Relaxed structures from a DFT study of CH2CH adsorbed on Hf/N-terminated HfN(100)

They can include metastable forms and reference structures, such as a clean host or a free molecule. Learned potentials proposed many of the starting structures, and made any amorphous part.

A slab (C2H3Hf40N40), relaxed in rev-vdW-DF2 with the first 40 atoms held:
85
Lattice="10.1277 0 0 0 10.1277 0 0 0 25" pbc="T T F"
N 0.01 0 6
Hf 5.074 0 6
N 3.048 1.013 6
Hf 8.112 1.013 6
Hf 1.023 2.026 6
N 6.087 2.026 6
Hf 4.061 3.038 6
N 9.125 3.038 6
N 2.035 4.051 6
Hf 7.099 4.051 6
Hf 0.01 5.064 6
N 5.074 5.064 6
Hf 3.048 6.077 6
N 8.112 6.077 6
N 1.023 7.089 6
Hf 6.087 7.089 6
N 4.061 8.102 6
Hf 9.125 8.102 6
Hf 2.035 9.115 6
N 7.099 9.115 6
Hf 0.01 0 8.265
N 5.074 0 8.265
Hf 3.048 1.013 8.265
N 8.112 1.013 8.265
N 1.023 2.026 8.265
Hf 6.087 2.026 8.265
N 4.061 3.038 8.265
Hf 9.125 3.038 8.265
Hf 2.035 4.051 8.265
N 7.099 4.051 8.265
N 0.01 5.064 8.265
Hf 5.074 5.064 8.265
N 3.048 6.077 8.265
Hf 8.112 6.077 8.265
Hf 1.023 7.089 8.265
N 6.087 7.089 8.265
Hf 4.061 8.102 8.265
N 9.125 8.102 8.265
N 2.035 9.115 8.265
Hf 7.099 9.115 8.265
Hf 5.07 0.002 10.531
Hf 8.11 1.009 10.53
Hf 1.022 2.026 10.531
N 6.086 2.025 10.55
Hf 4.062 3.042 10.53
Hf 7.102 4.05 10.529
Hf 0.022 5.089 10.53
Hf 3.024 6.09 10.526
Hf 6.086 7.091 10.532
Hf 9.149 8.089 10.534
Hf 2.021 9.09 10.53
N 0.01 -0.001 10.558
N 3.043 1.006 10.558
N 9.129 3.045 10.557
N 2.035 4.054 10.56
N 5.066 5.069 10.557
N 8.113 6.077 10.559
N 1.023 7.089 10.559
N 4.058 8.102 10.56
N 7.105 9.11 10.559
Hf 0.008 0.007 12.712
Hf 3.051 1.018 12.707
Hf 6.085 2.026 12.711
Hf 9.121 3.035 12.707
Hf 2.035 4.048 12.715
Hf 5.078 5.061 12.705
Hf 8.106 6.074 12.713
Hf 4.064 8.105 12.716
Hf 7.094 9.117 12.71
N 0.002 5.055 12.815
N 3.055 6.072 12.804
N 9.121 8.105 12.836
N 2.039 9.127 12.814
N 5.069 0.002 12.855
N 8.11 1.009 12.854
N 1.021 2.026 12.852
N 4.061 3.044 12.855
N 7.103 4.05 12.853
Hf 1.024 7.089 12.948
N 6.084 7.089 12.854
C 1.16 7.027 15.222
H 3.011 5.997 15.527
H 0.349 7.481 15.825
C 2.135 6.483 15.98
H 2.131 6.485 17.078

A slab (C2H3Hf40N40), relaxed in rev-vdW-DF2 with the first 40 atoms held:
85
Lattice="10.1277 0 0 0 10.1277 0 0 0 25" pbc="T T F"
N 0.01 0 6
Hf 5.074 0 6
N 3.048 1.013 6
Hf 8.112 1.013 6
Hf 1.023 2.026 6
N 6.087 2.026 6
Hf 4.061 3.038 6
N 9.125 3.038 6
N 2.035 4.051 6
Hf 7.099 4.051 6
Hf 0.01 5.064 6
N 5.074 5.064 6
Hf 3.048 6.077 6
N 8.112 6.077 6
N 1.023 7.089 6
Hf 6.087 7.089 6
N 4.061 8.102 6
Hf 9.125 8.102 6
Hf 2.035 9.115 6
N 7.099 9.115 6
Hf 0.01 0 8.265
N 5.074 0 8.265
Hf 3.048 1.013 8.265
N 8.112 1.013 8.265
N 1.023 2.026 8.265
Hf 6.087 2.026 8.265
N 4.061 3.038 8.265
Hf 9.125 3.038 8.265
Hf 2.035 4.051 8.265
N 7.099 4.051 8.265
N 0.01 5.064 8.265
Hf 5.074 5.064 8.265
N 3.048 6.077 8.265
Hf 8.112 6.077 8.265
Hf 1.023 7.089 8.265
N 6.087 7.089 8.265
Hf 4.061 8.102 8.265
N 9.125 8.102 8.265
N 2.035 9.115 8.265
Hf 7.099 9.115 8.265
Hf 5.068 0 10.52
Hf 8.121 1.011 10.524
Hf 1.033 2.025 10.53
Hf 4.071 3.057 10.539
Hf 7.103 4.075 10.51
Hf 10.126 5.075 10.535
Hf 3.06 6.07 10.538
Hf 6.096 7.064 10.525
Hf 9.117 8.084 10.535
Hf 2.026 9.115 10.53
N 3.054 1.018 10.551
N 6.095 2.032 10.557
N 9.124 3.042 10.56
N 2.036 4.055 10.566
N 5.075 5.063 10.585
N 8.113 6.074 10.59
N 1.024 7.086 10.564
N 4.067 8.099 10.558
N 7.094 9.11 10.553
N 0.006 10.122 10.552
Hf 0.014 0.001 12.707
Hf 3.049 1.014 12.707
Hf 6.085 2.024 12.699
Hf 9.14 3.026 12.707
N 7.122 3.993 12.72
Hf 2.053 4.054 12.72
Hf 1.016 7.091 12.722
N 6.061 7.162 12.74
Hf 4.049 8.115 12.706
Hf 7.101 9.126 12.7
N 5.073 0.004 12.844
N 8.117 1.015 12.849
N 4.074 3.036 12.849
Hf 5.124 5.088 12.839
N 1.032 2.03 12.856
N 0.013 5.057 12.857
Hf 8.076 6.049 12.905
N 3.055 6.086 12.859
N 9.115 8.097 12.857
N 2.03 9.117 12.855
C 6.823 5.817 14.871
H 6.196 3.767 15.129
H 6.566 6.799 15.316
C 6.013 4.826 15.368
H 5.28 4.989 16.168

A slab (C2H3Hf40N40), relaxed in rev-vdW-DF2 with the first 40 atoms held:
85
Lattice="10.1277 0 0 0 10.1277 0 0 0 25" pbc="T T F"
N 0.01 0 6
Hf 5.074 0 6
N 3.048 1.013 6
Hf 8.112 1.013 6
Hf 1.023 2.026 6
N 6.087 2.026 6
Hf 4.061 3.038 6
N 9.125 3.038 6
N 2.035 4.051 6
Hf 7.099 4.051 6
Hf 0.01 5.064 6
N 5.074 5.064 6
Hf 3.048 6.077 6
N 8.112 6.077 6
N 1.023 7.089 6
Hf 6.087 7.089 6
N 4.061 8.102 6
Hf 9.125 8.102 6
Hf 2.035 9.115 6
N 7.099 9.115 6
Hf 0.01 0 8.265
N 5.074 0 8.265
Hf 3.048 1.013 8.265
N 8.112 1.013 8.265
N 1.023 2.026 8.265
Hf 6.087 2.026 8.265
N 4.061 3.038 8.265
Hf 9.125 3.038 8.265
Hf 2.035 4.051 8.265
N 7.099 4.051 8.265
N 0.01 5.064 8.265
Hf 5.074 5.064 8.265
N 3.048 6.077 8.265
Hf 8.112 6.077 8.265
Hf 1.023 7.089 8.265
N 6.087 7.089 8.265
Hf 4.061 8.102 8.265
N 9.125 8.102 8.265
N 2.035 9.115 8.265
Hf 7.099 9.115 8.265
Hf 8.099 0.989 10.534
Hf 1.019 2.028 10.53
Hf 4.06 3.035 10.529
N 2.035 4.051 10.55
Hf 7.101 4.051 10.532
Hf 0.011 5.068 10.531
Hf 3.052 6.075 10.53
Hf 6.1 7.114 10.526
Hf 9.101 8.117 10.53
Hf 2.036 9.115 10.53
Hf 5.099 10.116 10.53
N 0.009 0 10.557
N 3.055 1.008 10.557
N 6.087 2.025 10.559
N 9.12 3.033 10.558
N 5.08 5.072 10.557
N 8.112 6.079 10.561
N 1.016 7.095 10.557
N 4.064 8.103 10.56
N 7.099 9.115 10.559
Hf 0.017 0.003 12.712
Hf 3.045 1.016 12.707
Hf 6.084 2.031 12.714
Hf 9.128 3.043 12.71
Hf 2.036 4.053 12.711
Hf 5.071 5.06 12.706
Hf 8.114 6.075 12.716
Hf 1.028 7.087 12.707
Hf 4.058 8.103 12.715
N 5.064 0.008 12.812
N 8.116 1.017 12.836
N 6.081 7.082 12.804
N 9.137 8.1 12.818
N 1.02 2.028 12.854
N 4.06 3.035 12.853
N 7.099 4.054 12.854
N 0.011 5.069 12.855
N 3.054 6.077 12.856
N 2.036 9.117 12.852
Hf 7.1 9.114 12.947
C 7.013 8.988 15.221
H 5.769 7.271 15.521
H 7.548 9.746 15.826
C 6.339 8.094 15.976
H 6.313 8.115 17.073

A slab (C2H3Hf40N40), relaxed in rev-vdW-DF2 with the first 40 atoms held:
85
Lattice="10.1277 0 0 0 10.1277 0 0 0 25" pbc="T T F"
N 0.01 0 6
Hf 5.074 0 6
N 3.048 1.013 6
Hf 8.112 1.013 6
Hf 1.023 2.026 6
N 6.087 2.026 6
Hf 4.061 3.038 6
N 9.125 3.038 6
N 2.035 4.051 6
Hf 7.099 4.051 6
Hf 0.01 5.064 6
N 5.074 5.064 6
Hf 3.048 6.077 6
N 8.112 6.077 6
N 1.023 7.089 6
Hf 6.087 7.089 6
N 4.061 8.102 6
Hf 9.125 8.102 6
Hf 2.035 9.115 6
N 7.099 9.115 6
Hf 0.01 0 8.265
N 5.074 0 8.265
Hf 3.048 1.013 8.265
N 8.112 1.013 8.265
N 1.023 2.026 8.265
Hf 6.087 2.026 8.265
N 4.061 3.038 8.265
Hf 9.125 3.038 8.265
Hf 2.035 4.051 8.265
N 7.099 4.051 8.265
N 0.01 5.064 8.265
Hf 5.074 5.064 8.265
N 3.048 6.077 8.265
Hf 8.112 6.077 8.265
Hf 1.023 7.089 8.265
N 6.087 7.089 8.265
Hf 4.061 8.102 8.265
N 9.125 8.102 8.265
N 2.035 9.115 8.265
Hf 7.099 9.115 8.265
Hf 5.06 0.011 10.535
Hf 8.127 1.001 10.538
Hf 1.037 2.007 10.509
Hf 4.053 3.021 10.535
Hf 7.09 4.054 10.53
Hf 0.004 5.066 10.522
Hf 3.056 6.075 10.52
N 8.116 6.08 10.549
Hf 6.096 7.091 10.533
Hf 9.133 8.117 10.538
Hf 2.031 9.142 10.526
N 0.009 0.003 10.584
N 3.048 1.013 10.591
N 6.09 2.022 10.566
N 9.13 3.035 10.557
N 2.03 4.047 10.559
N 5.07 5.061 10.55
N 1.031 7.096 10.558
N 4.058 8.105 10.553
N 7.099 9.121 10.566
Hf 6.08 2.028 12.722
N 1.003 2.085 12.719
Hf 9.118 3.045 12.7
Hf 2.039 4.062 12.704
Hf 5.079 5.064 12.706
Hf 8.113 6.076 12.707
Hf 1.02 7.078 12.705
Hf 4.074 8.092 12.7
N 2.06 9.042 12.74
Hf 7.117 9.115 12.72
Hf 0.063 0.012 12.839
N 8.113 1.023 12.847
N 0.011 5.062 12.849
N 3.054 6.075 12.847
Hf 3.002 1.011 12.905
N 4.055 3.04 12.858
N 7.096 4.05 12.853
N 6.097 7.093 12.857
N 9.14 8.103 12.861
N 5.07 10.124 12.857
C 1.852 0.441 14.867
H 0.122 1.705 15.123
H 2.235 9.627 15.309
C 0.608 0.746 15.361
H 0.115 0.175 16.157
